Relaxed structures from a DFT study of interstitial Cu at the Ga core of the 90° Shockley partial in GaAs (F-43m)

They can include metastable forms and reference structures, such as a clean host or a free molecule. Learned potentials proposed many of the starting structures, and made any amorphous part.

The defect in the dipole's cell (As288CuGa288, charge +1), relaxed in r2SCAN:
577
Lattice="19.6274 -19.6999 0.0151 21.968 19.6999 -0.0305 0 0 16.0337" pbc="T T T"
Ga 22.714 -15.992 0.008
As 15.678 -13.532 0.01
As 22.619 -13.536 0.006
Ga 18 -12.71 0.011
As 10.98 -10.256 0.023
As 17.969 -10.25 0.009
Ga 20.29 -9.433 0.006
As 20.327 -6.975 0.008
As 27.201 -6.989 0.001
Ga 22.644 -6.151 0.004
Ga 29.506 -6.202 0.02
Ga 8.583 -6.134 0.025
Ga 15.713 -6.142 0.001
As 8.487 -3.676 0.017
As 15.849 -3.686 0.001
As 22.769 -3.691 0.003
As 29.563 -3.745 0.013
Ga 3.805 -2.866 0.013
Ga 18.209 -2.866 0.004
Ga 25.089 -2.862 -0.005
Ga 10.798 -2.829 0.006
As 18.544 -0.423 0.004
Ga 1.098 0.418 0.017
Ga 7.83 0.433 0.027
As 35.444 2.825 0.003
As 21.146 2.873 -0.002
As 14.364 3.001 -0.005
Ga 23.476 3.709 -0.005
Ga 37.754 3.71 -0.013
Ga 16.649 3.753 0.003
As 30.601 6.103 0.031
As 16.712 6.186 0.007
As 23.583 6.163 -0.002
Ga 19.006 6.991 -0.001
Ga 25.912 6.974 0.002
Ga 32.938 6.953 0
As 12.133 9.41 -0.012
As 19.023 9.437 0.003
As 25.944 9.434 -0.001
Ga 14.43 10.203 0.027
Ga 21.32 10.264 -0.006
Ga 28.269 10.253 0.012
As 21.279 12.718 -0.01
As 28.237 12.718 -0.005
Ga 16.687 13.462 -0.009
Ga 23.581 13.542 -0.013
As 23.47 15.998 -0.024
Ga 18.847 16.797 -0.021
As 3.442 -0.415 0.073
Ga 30.587 3.618 0.086
As 14.403 12.642 0.069
Ga 31.873 -3.018 0.216
Ga 13.904 0.619 0.276
As 32.43 -0.628 0.725
Ga 11.682 0.619 1.347
As 34.723 -0.618 1.741
As 12.267 -3.584 1.888
As 28.793 -0.476 1.95
Ga 24.334 0.428 1.934
As 10.971 2.934 1.902
Ga 8.699 7.016 1.947
As 16.979 -16.816 2.01
Ga 19.282 -15.983 2.014
As 19.168 -13.532 2.011
As 26.041 -13.499 1.987
Ga 14.471 -12.747 2.017
Ga 21.472 -12.712 2.009
As 14.467 -10.264 2.013
As 21.439 -10.258 2.007
As 28.305 -10.255 1.989
Ga 30.615 -9.509 2.002
Ga 9.815 -9.396 2.031
Ga 16.802 -9.435 2.015
Ga 23.74 -9.43 2.007
As 30.606 -7.082 2.009
As 16.843 -6.966 2.021
As 23.77 -6.979 2.007
As 9.825 -6.902 2.019
Ga 19.182 -6.152 2.013
Ga 26.075 -6.174 2.002
Ga 12.177 -6.068 1.955
As 5.02 -3.671 2.025
As 19.315 -3.692 2.021
As 26.169 -3.717 1.999
Ga 35.105 -3.038 2.008
Ga 21.652 -2.856 2.004
Ga 28.472 -2.933 2.014
Ga 14.713 -2.801 1.984
As 21.98 -0.408 1.986
Ga 17.517 0.416 2.036
Ga 39.268 0.431 1.969
As 4.229 2.875 1.996
As 17.723 2.871 2.007
As 24.64 2.874 1.988
Ga 34.154 3.572 2.008
Ga 20.026 3.701 2.006
Ga 27.011 3.67 1.998
Ga 6.478 3.763 1.964
Ga 13.215 3.825 1.972
As 27.088 6.139 2.001
As 34.1 6.073 1.996
As 13.272 6.241 2.003
As 20.13 6.155 2.004
Ga 29.436 6.941 2.041
Ga 15.577 6.985 2.012
Ga 22.437 6.988 2.003
As 15.582 9.419 2.027
As 22.471 9.445 2.001
As 29.461 9.429 2.015
Ga 17.871 10.24 2.009
Ga 24.785 10.27 2.001
As 17.831 12.686 2.007
As 24.758 12.731 1.995
Ga 20.115 13.523 1.996
Ga 27.074 13.567 2.002
As 20.003 15.976 1.982
Ga 22.281 16.816 1.978
As 21.954 19.273 1.981
Ga 32.89 -6.305 2.116
Ga 7.336 -2.79 2.064
As 15.226 -0.394 2.067
Ga 4.636 0.428 2.062
As 31.708 2.771 2.138
As 32.854 -3.874 2.24
As 7.025 -0.335 2.189
Ga 31.036 0.396 2.455
As 11.775 -0.366 3.656
Ga 11.186 -2.75 3.929
As 38.072 -0.431 3.912
Ga 27.649 0.405 3.904
Ga 35.69 0.414 3.878
Ga 9.854 3.811 3.928
As 9.845 6.238 3.942
As 20.434 -16.823 4.016
Ga 22.724 -15.991 4.019
As 15.675 -13.543 4.015
As 22.615 -13.542 4.013
Ga 17.997 -12.718 4.014
Ga 24.904 -12.717 4.007
As 10.981 -10.264 4.028
As 17.971 -10.259 4.014
As 24.863 -10.272 4.008
Ga 27.159 -9.477 3.998
Ga 13.304 -9.393 4.009
Ga 20.29 -9.44 4.011
As 20.329 -6.983 4.012
As 27.158 -7.044 4.006
As 13.327 -6.904 3.991
Ga 29.468 -6.336 4.012
Ga 22.642 -6.152 4.008
Ga 15.684 -6.112 4.023
Ga 8.669 -6.002 4.029
As 29.462 -3.92 4.002
As 36.236 -3.77 4.031
As 22.765 -3.697 4.005
As 15.787 -3.645 4.036
As 8.697 -3.492 4.028
Ga 3.778 -2.877 4.017
Ga 25.079 -2.875 4
Ga 18.172 -2.847 4.021
As 3.437 -0.422 4.013
As 25.351 -0.422 3.975
Ga 1.119 0.423 3.991
Ga 20.884 0.423 4.025
As 28.151 2.829 4.025
As 14.289 2.872 3.958
As 21.159 2.874 4.005
As 35.414 2.857 3.996
As 7.571 3.005 3.985
Ga 16.586 3.686 4.004
Ga 23.491 3.705 3.997
Ga 37.751 3.699 3.977
As 16.683 6.139 4.013
As 23.597 6.166 4.001
Ga 32.94 6.942 4.009
Ga 12.137 7.019 4.005
Ga 18.983 6.962 4.007
Ga 25.927 6.988 4.002
As 12.129 9.444 4.011
As 19.011 9.413 4.008
As 25.969 9.458 4.001
Ga 14.439 10.193 4.039
Ga 21.308 10.25 4.005
Ga 28.299 10.3 4.01
As 21.27 12.705 4
As 28.304 12.785 3.999
Ga 16.688 13.48 4.019
Ga 23.569 13.531 3.996
As 23.452 15.986 3.985
Ga 18.849 16.817 3.979
As 18.535 -0.406 4.079
Ga 14.072 0.401 4.057
Ga 30.57 3.61 4.133
As 30.596 6.097 4.073
As 14.422 12.621 4.079
Ga 31.67 -3.046 4.244
Ga 8.067 0.618 4.276
As 31.155 -0.641 4.772
Ga 10.305 0.609 5.316
As 28.853 -0.624 5.763
As 34.776 -0.482 5.926
Ga 39.245 0.419 5.926
As 10.939 2.927 5.906
As 16.955 -16.825 6.015
Ga 19.267 -15.995 6.018
As 19.158 -13.54 6.021
As 26.041 -13.5 6.023
Ga 14.508 -12.704 6.019
Ga 21.465 -12.721 6.018
As 21.43 -10.266 6.018
As 28.308 -10.258 6.002
As 14.486 -10.236 6.008
Ga 30.609 -9.484 6.03
Ga 9.816 -9.396 6.03
Ga 16.817 -9.425 6.016
Ga 23.73 -9.441 6.009
As 30.603 -7.055 6.04
As 16.856 -6.964 6.012
As 23.755 -6.992 6.013
As 9.827 -6.902 6.027
Ga 19.191 -6.152 6.015
Ga 26.06 -6.203 6.011
Ga 12.173 -6.055 6.012
As 26.13 -3.757 6.012
As 4.996 -3.699 6.011
As 19.323 -3.697 6.012
As 12.233 -3.566 6.014
Ga 28.428 -3.028 5.987
Ga 21.66 -2.862 6.011
Ga 35.078 -2.946 6.018
Ga 7.299 -2.808 6.008
As 21.995 -0.416 6.02
Ga 4.463 0.418 6.048
Ga 24.312 0.44 6
As 4.229 2.88 6.01
As 17.7 2.867 6.014
As 24.623 2.884 6.01
Ga 13.231 3.716 5.969
Ga 20.019 3.69 6.006
Ga 26.979 3.699 6.002
Ga 34.233 3.689 6.038
Ga 6.49 3.762 6.013
As 20.125 6.148 6.01
As 13.257 6.163 5.992
As 27.078 6.16 6.014
As 34.154 6.152 6.011
Ga 8.705 7.005 5.962
Ga 15.556 6.959 6.018
Ga 22.436 6.976 6.005
Ga 29.42 6.972 6.049
As 15.574 9.399 6.039
As 22.469 9.434 6.007
As 29.456 9.449 6.022
Ga 17.868 10.219 6.012
Ga 24.783 10.256 6.004
As 17.838 12.665 6.01
As 24.749 12.715 5.998
Ga 20.114 13.528 6.001
Ga 27.063 13.546 5.995
As 20.003 15.985 5.988
Ga 22.283 16.825 5.987
As 21.97 19.285 5.961
Ga 32.899 -6.293 6.093
Ga 14.648 -2.782 6.06
As 6.745 -0.397 6.077
Ga 17.343 0.423 6.075
As 32.867 -3.859 6.174
As 14.951 -0.334 6.2
As 31.908 2.823 6.152
Ga 32.551 0.441 6.461
As 10.182 -0.388 7.62
Ga 10.807 -2.772 7.906
As 25.512 -0.421 7.94
Ga 27.904 0.418 7.898
Ga 35.928 0.39 7.881
Ga 9.868 3.778 7.923
As 20.425 -16.824 8.024
Ga 22.714 -15.993 8.021
As 15.678 -13.532 8.027
As 22.619 -13.537 8.021
Ga 18 -12.71 8.027
Ga 24.899 -12.673 8.011
As 10.98 -10.254 8.037
As 17.969 -10.25 8.025
As 24.876 -10.232 8.015
Ga 13.314 -9.42 8.015
Ga 20.289 -9.433 8.023
Ga 27.18 -9.435 8.004
As 20.326 -6.975 8.024
As 27.201 -6.988 8.017
As 13.357 -6.945 7.992
Ga 22.644 -6.151 8.02
Ga 29.506 -6.202 8.036
Ga 8.591 -6.119 8.029
Ga 15.706 -6.142 8.02
As 36.227 -3.797 8.005
As 8.499 -3.66 8.026
As 15.839 -3.685 8.013
As 22.77 -3.691 8.018
As 29.564 -3.745 8.03
Ga 3.802 -2.866 8.025
Ga 18.201 -2.867 8.02
Ga 25.089 -2.862 8.011
As 18.544 -0.423 8.022
As 38.223 -0.438 7.963
Ga 1.096 0.417 8.033
Ga 20.865 0.424 8.004
As 35.444 2.826 8.02
As 7.624 2.888 7.993
As 21.146 2.872 8.015
As 28.187 2.857 7.983
As 14.36 3.006 8.009
Ga 23.477 3.709 8.012
Ga 37.754 3.71 8.004
Ga 16.647 3.753 8.018
As 30.602 6.104 8.047
As 9.84 6.209 7.961
As 16.711 6.186 8.023
As 23.583 6.163 8.015
Ga 12.138 6.982 7.992
Ga 19.006 6.991 8.016
Ga 25.913 6.976 8.019
Ga 32.938 6.956 8.016
As 12.133 9.411 8.004
As 19.023 9.437 8.02
As 25.946 9.437 8.015
Ga 14.43 10.204 8.043
Ga 21.319 10.264 8.011
Ga 28.271 10.259 8.026
As 21.278 12.718 8.006
As 28.244 12.724 8.008
Ga 16.687 13.462 8.008
Ga 23.58 13.542 8.003
As 23.468 15.997 7.992
Ga 18.847 16.798 7.996
As 3.439 -0.416 8.084
Ga 7.896 0.412 8.056
Ga 30.587 3.619 8.102
As 14.404 12.642 8.086
Ga 31.873 -3.018 8.233
Ga 13.926 0.621 8.284
As 32.43 -0.628 8.742
Ga 11.65 0.645 9.244
As 34.723 -0.618 9.758
As 12.258 -3.57 9.852
As 10.963 2.937 9.915
As 16.979 -16.816 10.027
Ga 19.282 -15.984 10.029
As 19.168 -13.532 10.028
As 26.039 -13.496 10
Ga 14.471 -12.747 10.033
Ga 21.472 -12.713 10.024
As 14.467 -10.263 10.026
As 21.439 -10.258 10.023
As 28.304 -10.253 10.004
Ga 30.615 -9.509 10.018
Ga 9.815 -9.396 10.044
Ga 16.803 -9.436 10.032
Ga 23.739 -9.43 10.022
As 30.606 -7.082 10.025
As 16.843 -6.967 10.036
As 23.77 -6.979 10.022
As 9.826 -6.902 10.027
Ga 19.182 -6.153 10.03
Ga 26.075 -6.174 10.018
Ga 12.175 -6.06 9.958
As 5.016 -3.672 10.039
As 19.318 -3.693 10.032
As 26.169 -3.717 10.016
Ga 35.105 -3.038 10.025
Ga 21.654 -2.856 10.019
Ga 28.473 -2.933 10.031
Ga 14.707 -2.806 10
As 28.793 -0.476 9.966
As 21.98 -0.409 10.004
Ga 24.334 0.428 9.95
Ga 39.267 0.431 9.986
As 4.229 2.876 10.01
As 17.721 2.871 10.022
As 24.64 2.874 10.005
Ga 34.154 3.572 10.024
Ga 20.026 3.701 10.022
Ga 27.012 3.67 10.015
Ga 6.476 3.768 9.962
Ga 13.21 3.825 9.986
As 27.089 6.139 10.017
As 34.101 6.073 10.011
As 13.27 6.24 10.018
As 20.129 6.155 10.021
Ga 8.697 7.018 9.956
Ga 15.576 6.985 10.028
Ga 22.437 6.987 10.02
As 15.581 9.419 10.043
As 22.471 9.445 10.018
As 29.461 9.429 10.03
Ga 17.871 10.239 10.025
Ga 24.785 10.269 10.017
As 17.831 12.686 10.024
As 24.757 12.73 10.01
Ga 20.115 13.522 10.012
Ga 27.072 13.566 10.013
As 20.002 15.975 10
Ga 22.281 16.816 9.995
As 21.953 19.272 9.998
Ga 32.89 -6.305 10.132
Ga 7.332 -2.796 10.063
As 15.22 -0.397 10.085
Ga 4.628 0.428 10.071
Ga 17.514 0.417 10.051
Ga 29.436 6.941 10.057
As 7.012 -0.341 10.191
As 31.709 2.771 10.155
As 32.854 -3.874 10.257
Ga 31.036 0.396 10.472
As 11.761 -0.355 11.645
Ga 11.154 -2.824 11.883
As 38.072 -0.431 11.929
Ga 27.65 0.405 11.92
Ga 35.689 0.414 11.896
Ga 9.846 3.826 11.94
As 20.434 -16.823 12.032
Ga 22.722 -15.99 12.033
As 15.675 -13.543 12.032
As 22.614 -13.541 12.029
Ga 17.998 -12.719 12.03
Ga 24.902 -12.714 12.02
As 10.981 -10.266 12.041
As 17.972 -10.26 12.03
As 24.863 -10.271 12.023
Ga 27.159 -9.477 12.015
Ga 13.305 -9.396 12.023
Ga 20.291 -9.441 12.028
As 20.33 -6.984 12.028
As 27.159 -7.044 12.023
As 13.328 -6.9 11.998
Ga 29.468 -6.335 12.029
Ga 22.643 -6.153 12.025
Ga 15.691 -6.114 12.04
Ga 8.658 -6.026 12.032
As 29.461 -3.92 12.019
As 36.236 -3.77 12.048
As 22.766 -3.698 12.021
As 15.804 -3.648 12.04
As 8.677 -3.517 12.034
Ga 3.778 -2.877 12.032
Ga 25.08 -2.875 12.016
Ga 18.184 -2.847 12.033
As 3.434 -0.423 12.026
As 25.351 -0.422 11.991
Ga 1.116 0.423 12.008
Ga 20.882 0.424 12.041
As 28.151 2.828 12.042
As 14.29 2.878 11.972
As 21.159 2.874 12.022
As 35.414 2.857 12.012
As 7.557 3.029 11.997
Ga 16.59 3.688 12.02
Ga 23.49 3.704 12.013
Ga 37.751 3.699 11.994
As 16.683 6.141 12.03
As 9.843 6.249 11.955
As 23.596 6.164 12.018
Ga 32.94 6.939 12.024
Ga 12.138 7.021 12.02
Ga 18.983 6.962 12.024
Ga 25.926 6.985 12.018
As 12.129 9.445 12.027
As 19.011 9.413 12.024
As 25.966 9.455 12.017
Ga 21.308 10.25 12.022
Ga 28.296 10.292 12.025
As 21.27 12.705 12.016
As 28.295 12.777 12.013
Ga 16.688 13.48 12.036
Ga 23.57 13.531 12.012
As 23.452 15.985 12.002
Ga 18.849 16.817 11.996
As 18.532 -0.404 12.095
Ga 14.07 0.413 12.067
Ga 30.57 3.609 12.15
As 30.596 6.096 12.089
Ga 14.439 10.194 12.055
As 14.422 12.622 12.096
Ga 31.67 -3.046 12.261
Ga 7.996 0.638 12.265
As 31.155 -0.641 12.789
Ga 10.23 0.728 13.249
As 28.853 -0.624 13.78
As 34.776 -0.482 13.943
Ga 39.245 0.419 13.943
As 10.942 2.961 13.929
As 16.956 -16.825 14.032
Ga 19.267 -15.995 14.035
As 19.158 -13.54 14.038
As 26.037 -13.49 14.04
Ga 14.507 -12.705 14.036
Ga 21.465 -12.721 14.036
As 21.43 -10.266 14.035
As 28.307 -10.257 14.02
As 14.485 -10.236 14.024
Ga 30.61 -9.484 14.048
Ga 9.813 -9.413 14.047
Ga 16.818 -9.427 14.033
Ga 23.731 -9.441 14.027
As 16.86 -6.967 14.029
As 23.756 -6.993 14.031
As 9.803 -6.918 14.044
Ga 19.195 -6.152 14.031
Ga 26.061 -6.203 14.029
Ga 12.153 -6.134 14.031
As 26.13 -3.757 14.029
As 4.996 -3.703 14.029
As 19.327 -3.697 14.028
As 12.28 -3.606 14.029
Ga 28.428 -3.028 14.004
Ga 21.662 -2.862 14.028
Ga 35.078 -2.946 14.035
Ga 7.302 -2.821 14.025
Cu 11.346 -1.339 13.962
As 21.994 -0.416 14.036
Ga 24.312 0.439 14.016
As 4.224 2.881 14.026
As 17.701 2.868 14.031
As 24.623 2.883 14.026
Ga 13.25 3.72 13.989
Ga 20.02 3.69 14.023
Ga 26.978 3.697 14.019
Ga 6.479 3.776 14.03
As 20.124 6.148 14.027
As 13.257 6.166 14.009
As 27.076 6.158 14.031
As 34.154 6.151 14.028
Ga 8.705 7.006 13.982
Ga 15.557 6.96 14.036
Ga 22.436 6.976 14.022
As 22.468 9.434 14.023
As 29.451 9.444 14.039
Ga 17.869 10.219 14.029
Ga 24.782 10.254 14.021
As 17.838 12.665 14.027
As 24.747 12.714 14.015
Ga 20.115 13.528 14.018
Ga 27.061 13.541 14.013
As 20.003 15.985 14.005
Ga 22.284 16.825 14.005
As 21.97 19.285 13.979
As 30.603 -7.055 14.057
Ga 32.899 -6.293 14.11
Ga 14.693 -2.784 14.067
As 6.736 -0.409 14.079
Ga 4.45 0.419 14.064
Ga 17.342 0.425 14.093
Ga 34.233 3.688 14.054
Ga 29.419 6.966 14.066
As 15.574 9.4 14.056
As 32.867 -3.859 14.19
As 14.94 -0.331 14.216
As 31.908 2.823 14.169
Ga 32.55 0.441 14.478
As 10.156 -0.389 15.779
Ga 27.903 0.417 15.915
Ga 35.928 0.39 15.898
As 20.425 -16.824 16.042
Ga 24.899 -12.673 16.034
As 24.876 -10.231 16.034
Ga 13.315 -9.427 16.034
Ga 27.181 -9.435 16.023
As 13.36 -6.949 16.019
As 36.227 -3.797 16.021
As 25.511 -0.421 15.957
As 38.223 -0.438 15.981
Ga 20.865 0.425 16.02
As 7.616 2.903 16.009
As 28.187 2.856 16.001
Ga 9.866 3.778 15.957
As 9.838 6.209 15.981
Ga 12.138 6.981 16.012
